Relaxed structures from a DFT study of gaseous As(SiH3)3; name: tris(silyl)arsine

They can include metastable forms and fragments. An ion may have rearranged or come apart. Learned potentials proposed many of the starting structures.

The neutral form of As(SiH3)3 (1 As, 9 H and 3 Si atoms, singlet), relaxed in ωB97X-D3(BJ):
13
pbc="F F F"
As 0.265 -1.214 0.696
Si 1.891 0.124 -0.31
H 2.297 -0.493 -1.599
H 3.075 0.222 0.581
H 1.372 1.492 -0.572
Si -0.742 0.668 1.638
H -1.876 0.246 2.499
H 0.258 1.393 2.464
H -1.254 1.586 0.585
Si -1.096 -1.031 -1.19
H -2.52 -1.064 -0.768
H -0.837 0.24 -1.917
H -0.831 -2.169 -2.107

The cation of As(SiH3)3 (1 As, 9 H and 3 Si atoms, charge +1, doublet), relaxed in ωB97X-D3(BJ):
13
pbc="F F F"
As -0.277 -0.129 -0.047
Si -0.873 1.199 1.807
H -1.309 0.23 2.83
H 0.372 1.915 2.158
H -1.941 2.082 1.301
Si -0.079 0.91 -2.153
H -1.226 1.835 -2.221
H -0.13 -0.202 -3.12
H 1.231 1.592 -2.101
Si 0.914 -2.127 0.341
H 0.271 -2.717 1.53
H 2.304 -1.683 0.576
H 0.742 -2.905 -0.9

The anion of As(SiH3)3 (1 As, 9 H and 3 Si atoms, charge -1, doublet), relaxed in ωB97X-D3(BJ):
13
pbc="F F F"
As 0.348 -1.368 0.639
Si 1.941 -0.09 -0.41
H 2.301 -0.562 -1.787
H 3.228 -0.088 0.356
H 1.554 1.346 -0.573
Si -0.965 0.928 1.563
H -1.709 0.203 2.659
H 0.262 1.471 2.253
H -1.816 2.21 1.436
Si -1.02 -1.057 -1.184
H -2.464 -1.149 -0.811
H -0.826 0.249 -1.884
H -0.833 -2.094 -2.258
